Relaxed structures: In0.1875Al0.8125N/Al0.0625Ga0.9375N on GaN(0001)

Each layer is strained to the substrate's lattice, and an alloy is one quasirandom cell.

A superlattice of the two layers (Al20Ga22In6N48), relaxed in r2SCAN:
96
Lattice="6.364 0 0 -3.182 5.5114 0 0 0 30.8867" pbc="T T T"
N 1.574 0.775 0.521
N 4.79 0.775 0.522
N 0 3.807 0.615
N 3.182 3.821 0.676
In 0 1.838 1.344
In 3.182 1.812 1.296
Al -1.569 4.613 1.252
Al 1.569 4.613 1.252
N -1.458 4.685 3.169
N 1.458 4.685 3.169
N 3.182 1.695 3.419
N 0 1.839 3.493
Al 0 3.719 3.9
In 3.182 3.722 3.902
Al 1.603 0.895 3.969
Al 4.761 0.895 3.969
N 0 3.695 5.81
N 1.593 0.897 5.866
N 4.771 0.897 5.866
N 3.182 3.676 6.018
Al 0 1.845 6.406
Al 3.182 1.822 6.466
Al -1.577 4.587 6.471
Al 1.577 4.587 6.471
N 0 1.854 8.309
N -1.58 4.582 8.333
N 1.58 4.582 8.333
N 3.182 1.839 8.356
Al 1.584 0.903 8.875
Al 4.78 0.903 8.875
Al 0 3.688 8.922
Al 3.182 3.696 8.917
N 1.575 0.775 10.716
N 4.789 0.775 10.716
N 0 3.803 10.806
N 3.182 3.818 10.839
Al -1.572 4.61 11.447
Al 1.572 4.611 11.447
In 0 1.836 11.543
In 3.182 1.816 11.496
N -1.461 4.677 13.369
N 1.461 4.677 13.369
N 3.182 1.69 13.617
N 0 1.836 13.681
Al 0 3.711 14.095
In 3.182 3.715 14.11
Al 1.599 0.891 14.16
Al 4.765 0.891 14.16
N 0 3.648 16.012
N 1.557 0.911 16.052
N 4.807 0.912 16.052
N 3.182 3.671 16.221
Al 0 1.835 16.638
Ga 3.182 1.803 16.702
Ga -1.57 4.591 16.726
Ga 1.569 4.591 16.726
N 0 1.839 18.551
N 3.182 1.821 18.646
N -1.579 4.592 18.662
N 1.579 4.592 18.662
Ga 1.578 0.924 19.256
Ga 4.785 0.924 19.256
Ga 0 3.655 19.271
Ga 3.182 3.667 19.252
N 1.585 0.922 21.203
N 4.779 0.922 21.203
N 0 3.666 21.215
N 3.182 3.672 21.205
Ga 0 1.834 21.847
Ga 3.182 1.834 21.829
Ga -1.591 4.594 21.829
Ga 1.591 4.594 21.829
N 0 1.835 23.787
N 3.182 1.832 23.781
N -1.588 4.598 23.78
N 1.589 4.598 23.78
Ga 1.591 0.921 24.42
Ga 4.774 0.921 24.42
Ga 0 3.673 24.407
Ga 3.182 3.674 24.393
N 3.182 3.675 26.333
N 1.558 0.942 26.376
N 4.806 0.942 26.376
N 0 3.635 26.356
Al 0 1.846 26.97
Ga 3.182 1.848 26.982
Ga -1.591 4.588 26.96
Ga 1.592 4.588 26.96
N 0 1.857 28.864
N 3.182 1.86 28.939
N -1.594 4.584 28.899
N 1.594 4.584 28.899
Ga 1.58 0.911 29.499
Ga 4.785 0.911 29.499
Ga 0 3.689 29.543
Ga 3.182 3.704 29.58

A superlattice of the two layers (Al21Ga23In4N48), relaxed in r2SCAN:
96
Lattice="6.364 0 0 -3.182 5.5114 0 0 0 30.8867" pbc="T T T"
N 3.182 1.689 0.67
N -1.461 4.675 0.668
N 1.46 4.675 0.668
N 0 1.84 0.755
Al 1.603 0.917 1.321
Al 4.761 0.917 1.321
Al 0 3.692 1.312
In 3.182 3.677 1.315
N 1.596 0.923 3.241
N 4.768 0.923 3.241
N 0 3.683 3.224
N 3.182 3.678 3.435
Al 0 1.849 3.824
Al 3.182 1.832 3.884
Al -1.575 4.601 3.864
Al 1.575 4.601 3.864
N 0 1.856 5.731
N -1.579 4.596 5.741
N 1.579 4.596 5.741
N 3.182 1.844 5.779
Al 1.584 0.91 6.306
Al 4.78 0.91 6.306
Al 0 3.697 6.338
Al 3.182 3.707 6.329
N 1.574 0.783 8.155
N 4.79 0.783 8.155
N 0 3.808 8.235
N 3.182 3.825 8.265
In 3.182 1.826 8.939
Al -1.572 4.615 8.883
Al 1.573 4.615 8.883
In 0 1.843 8.994
N -1.461 4.678 10.816
N 1.461 4.678 10.816
N 3.182 1.695 11.069
N 0 1.837 11.149
Al 1.603 0.889 11.621
Al 4.761 0.889 11.621
Al 0 3.717 11.562
In 3.182 3.722 11.575
N 1.593 0.888 13.527
N 4.771 0.888 13.527
N 0 3.691 13.491
N 3.182 3.671 13.703
Al 0 1.831 14.072
Al 3.182 1.807 14.131
Al -1.577 4.589 14.16
Al 1.577 4.589 14.16
N 0 1.833 15.984
N 3.182 1.816 16.022
N -1.58 4.586 16.04
N 1.58 4.586 16.04
Ga 1.586 0.914 16.668
Ga 4.778 0.914 16.668
Ga 0 3.658 16.679
Ga 3.182 3.661 16.657
N 1.588 0.914 18.626
N 4.776 0.914 18.626
N 0 3.663 18.633
N 3.182 3.666 18.623
Ga 0 1.829 19.268
Ga 3.182 1.83 19.26
Ga -1.592 4.586 19.259
Ga 1.592 4.586 19.259
N 0 1.832 21.222
N 3.182 1.83 21.223
N -1.589 4.59 21.222
N 1.589 4.59 21.222
Ga 1.59 0.915 21.864
Ga 4.774 0.915 21.864
Ga 0 3.668 21.862
Ga 3.182 3.67 21.852
N 1.557 0.936 23.828
N 4.807 0.936 23.828
N 0 3.633 23.827
N 3.182 3.672 23.806
Al 0 1.836 24.43
Ga 3.182 1.835 24.442
Ga -1.591 4.591 24.442
Ga 1.591 4.591 24.442
N 0 1.838 26.327
N 3.182 1.84 26.401
N -1.594 4.592 26.401
N 1.593 4.592 26.401
Ga 1.579 0.926 27.013
Ga 4.785 0.926 27.013
Ga 0 3.661 27.014
Ga 3.182 3.675 27.048
N 1.578 0.929 28.967
N 4.786 0.929 28.967
N 0 3.663 28.969
N 3.182 3.677 29.021
Ga 0 1.839 29.649
Ga 3.182 1.814 29.608
Ga -1.57 4.61 29.608
Ga 1.569 4.61 29.608
